Relaxed structures: P42/nmc ZrO2(001) on I41/a HfGeO4(001)

2 cells of ZrO2(001) on 1 of HfGeO4(001), with [1-10] along [100]; the film is strained by −4.7% and −4.7% in the plane and +2.6% along its normal. The learned potential PET-MAD placed the film on the substrate, for up to three pairs of terminations. DFT then relaxed up to 6 Å on each side of the interface, with the rest of the substrate held and the rest of the film rigid, and the same atoms of each slab alone.

The strained slab of P42/nmc ZrO2(001) alone (28 O and 14 Zr atoms), relaxed in r2SCAN+rVV10:
42
Lattice="4.8456 0 0 0 4.8456 0 0 0 32" pbc="T T F"
O 1.202 1.215 6.905
O 3.624 3.638 6.905
Zr 2.412 0.003 7.918
Zr 4.835 2.426 7.918
O 3.624 1.213 8.933
O 1.201 3.636 8.933
O 1.201 1.213 9.604
O 3.624 3.636 9.604
Zr 4.834 0.003 10.642
Zr 2.411 2.426 10.642
O 3.622 1.214 11.702
O 1.2 3.637 11.702
O 1.2 1.214 12.263
O 3.622 3.637 12.263
Zr 2.409 0.002 13.329
Zr 4.832 2.424 13.329
O 3.622 1.21 14.412
O 1.2 3.633 14.412
O 1.201 1.21 14.918
O 3.623 3.633 14.918
Zr 4.832 0.001 15.999
Zr 2.409 2.424 15.999
O 3.622 1.213 17.083
O 1.199 3.635 17.083
O 1.198 1.212 17.587
O 3.62 3.635 17.587
Zr 2.409 0.002 18.668
Zr 4.832 2.424 18.668
O 3.624 1.209 19.732
O 1.201 3.631 19.732
O 1.202 1.208 20.295
O 3.625 3.631 20.295
Zr 4.828 0.003 21.354
Zr 2.406 2.426 21.354
O 3.627 1.222 22.392
O 1.204 3.645 22.392
O 1.204 1.222 23.058
O 3.627 3.645 23.058
Zr 2.416 0.011 24.073
Zr 4.838 2.434 24.073
O 3.629 1.22 25.097
O 1.206 3.643 25.097
